Relaxed point defects in HfO2 (P42/nmc)

Each is one defect in a periodic cell, named by the atoms that it adds and removes. Nearby atoms may have rearranged, and its site needn't be the most stable one. Unless it was free, the lattice is the bulk crystal's, which may come from another functional.

Hf in place of one O atom (Hf21O39, charge +5, atomic moments summing to 0.9 μB), loosely relaxed in r2SCAN:
60
Lattice="3.5768 7.1536 -5.2026 3.5768 7.1536 5.2026 7.1536 -3.5768 -5.2026" pbc="T T T"
Hf 9.889 4.52 -9.058
O 9.842 2.513 -8.466
O 8.209 4.386 -7.518
Hf 6.256 4.436 -6.574
Hf 9.843 4.516 -6.097
O 9.933 2.606 -5.479
O 6.248 2.776 -5.373
O 6.285 6.174 -5.361
O 9.968 6.425 -5.403
O 8 1.075 -5.059
O 11.963 8.143 -5.056
O 7.956 8.076 -5.028
O 8.206 4.52 -4.855
Hf 4.459 2.663 -3.958
Hf 8.112 -0.532 -3.919
Hf 4.671 5.952 -3.861
Hf 11.733 6.29 -3.944
Hf 8.034 6.378 -3.884
Hf 7.973 2.749 -3.821
Hf 11.425 9.63 -3.839
Hf 8.04 9.771 -3.842
O 6.173 -0.766 -2.92
O 2.747 2.865 -2.887
O 9.827 6.255 -2.881
O 6.188 2.62 -2.791
O 9.861 2.724 -2.761
O 6.325 6.279 -2.765
O 6.225 9.812 -2.807
O 9.76 9.806 -2.722
O 4.322 0.876 -2.418
O 8.037 0.933 -2.413
O 4.546 4.494 -2.361
O 4.31 7.927 -2.431
O 8.023 8.035 -2.366
O 11.564 8.03 -2.408
O 8.039 11.571 -2.434
O 7.977 4.4 -2.335
Hf 9.902 4.598 -1.679
Hf 6.158 0.906 -1.409
Hf 2.665 4.368 -1.362
Hf 6.153 7.938 -1.373
Hf 6.268 11.381 -1.369
Hf 2.622 0.786 -1.277
Hf 6.274 4.37 -1.228
Hf 9.815 8.066 -1.235
O 2.36 2.573 -0.264
O 6.235 9.677 -0.261
O 6.29 2.581 -0.151
O 9.989 6.149 -0.241
O 6.234 6.194 -0.174
O 0.35 0.168 -0.098
O 7.893 11.573 0.111
O 4.388 4.307 0.194
O 4.443 8.005 0.239
O 8.115 8.035 0.194
O 8.114 4.38 0.304
Hf 4.387 6.099 1.235
Hf 7.79 6.431 1.314
O 6.159 6.186 2.434
O 4.587 8.219 2.711

One O vacancy (Hf48O95, charge +2), relaxed in r2SCAN:
143
Lattice="0 -7.1536 10.4052 7.1536 -10.7304 0 7.1536 10.7304 0" pbc="T T T"
O 8.042 -2.647 0.209
O 4.402 0.896 0.235
O 11.693 0.893 0.234
O 4.621 -6.334 0.292
O 8.05 -6.116 0.269
O 4.312 -2.609 0.297
O 11.805 -2.605 0.3
O 8.048 0.892 0.268
O 4.3 4.391 0.294
O 8.053 4.431 0.273
O 8.043 7.899 0.289
Hf 4.465 -4.471 1.266
Hf 11.632 -4.472 1.264
Hf 8.049 -4.362 1.3
Hf 4.494 -0.865 1.315
Hf 8.045 -0.887 1.292
Hf 11.6 -0.863 1.318
Hf 4.506 2.653 1.324
Hf 8.051 2.659 1.316
Hf 11.592 2.654 1.321
Hf 8.048 6.15 1.335
Hf 8.048 -7.827 1.374
Hf 0.895 -1.117 1.383
O 6.222 -8.007 2.326
O 9.873 -8.005 2.325
O 6.273 -4.498 2.287
O 9.822 -4.496 2.289
O 2.669 -4.445 2.318
O 2.719 -0.927 2.337
O 6.264 -0.891 2.303
O 9.828 -0.894 2.301
O 13.378 -0.928 2.336
O 6.27 2.672 2.326
O 9.829 2.668 2.327
O 6.275 6.286 2.32
O 8.048 -9.836 2.581
O 8.046 -2.681 2.842
O 8.048 -6.322 2.867
O 4.43 -6.226 2.869
O 4.502 -2.72 2.88
O 11.593 -2.722 2.879
O 0.896 -2.614 2.894
O 4.48 0.896 2.865
O 8.048 0.889 2.891
O 11.617 0.892 2.865
O 4.515 4.509 2.869
O 8.05 4.471 2.91
Hf 6.285 -9.849 3.822
Hf 2.658 0.882 3.824
Hf 6.216 -6.266 3.879
Hf 9.882 -6.266 3.879
Hf 2.686 -6.246 3.937
Hf 2.725 -2.684 3.91
Hf 6.268 -2.682 3.903
Hf 9.825 -2.681 3.901
Hf 13.371 -2.684 3.907
Hf 6.266 0.903 3.929
Hf 9.829 0.905 3.927
Hf 6.26 4.484 3.938
O 6.275 -11.611 4.891
O 6.257 -8.069 4.879
O 9.842 -8.068 4.878
O 2.7 -4.469 4.939
O 6.25 -4.47 4.899
O 9.843 -4.468 4.9
O 13.397 -4.468 4.939
O 2.671 -0.881 4.892
O 6.278 -0.896 4.911
O 9.816 -0.895 4.909
O 6.255 2.69 4.938
O 9.841 2.69 4.936
O 8.049 -9.839 5.326
O 4.463 -9.848 5.469
O 4.495 -6.265 5.456
O 8.048 -6.261 5.457
O 11.6 -6.263 5.456
O 0.896 -2.699 5.497
O 4.465 -2.665 5.48
O 8.048 -2.685 5.464
O 11.632 -2.664 5.478
O 4.481 0.882 5.471
O 8.047 0.913 5.51
O 8.046 4.479 5.563
Hf 8.046 -11.615 6.441
Hf 8.046 -8.066 6.417
Hf 4.489 -8.064 6.472
Hf 11.607 -8.062 6.47
Hf 4.489 -4.465 6.478
Hf 8.051 -4.478 6.465
Hf 11.607 -4.463 6.478
Hf 4.471 -0.885 6.518
Hf 8.049 -0.899 6.497
Hf 11.625 -0.884 6.513
Hf 0.894 -4.448 6.559
Hf 8.047 2.682 6.565
O 6.273 -11.636 7.495
O 9.819 -11.64 7.498
O 6.284 -8.085 7.476
O 9.811 -8.089 7.475
O 2.719 -8.012 7.543
O 2.718 -4.509 7.544
O 13.379 -4.51 7.543
O 6.278 -4.428 7.501
O 9.819 -4.432 7.503
O 6.267 -0.872 7.526
O 9.833 -0.875 7.521
O 6.222 2.716 7.547
O 8.044 -9.86 7.993
O 4.547 -6.257 8.027
O 11.549 -6.26 8.027
O 8.047 -13.468 8.103
O 4.456 -9.826 8.092
O 8.048 -6.253 8.063
O 4.454 -2.689 8.095
O 11.644 -2.693 8.094
O 8.052 -2.65 8.075
O 4.483 0.899 8.093
O 8.049 0.943 8.119
O 0.894 -6.268 8.21
Hf 6.27 -9.819 9.031
Hf 9.818 -9.818 9.025
Hf 2.773 -6.263 9.009
Hf 13.322 -6.261 9.009
Hf 6.27 -13.429 9.141
Hf 2.677 -9.828 9.149
Hf 6.286 -6.256 9.089
Hf 9.809 -6.258 9.089
Hf 2.674 -2.697 9.143
Hf 6.26 -2.705 9.056
Hf 9.843 -2.703 9.063
Hf 6.264 0.9 9.152
O 6.166 -11.566 10.084
O 9.93 -11.561 10.088
O 6.22 -8.043 10.098
O 9.875 -8.048 10.097
O 6.221 -4.478 10.12
O 9.875 -4.482 10.122
O 6.163 -0.96 10.114
O 9.928 -0.952 10.11
O 6.566 -15.327 10.156
O 2.378 -7.926 10.164
O 2.361 -4.603 10.153
O 6.577 2.812 10.162
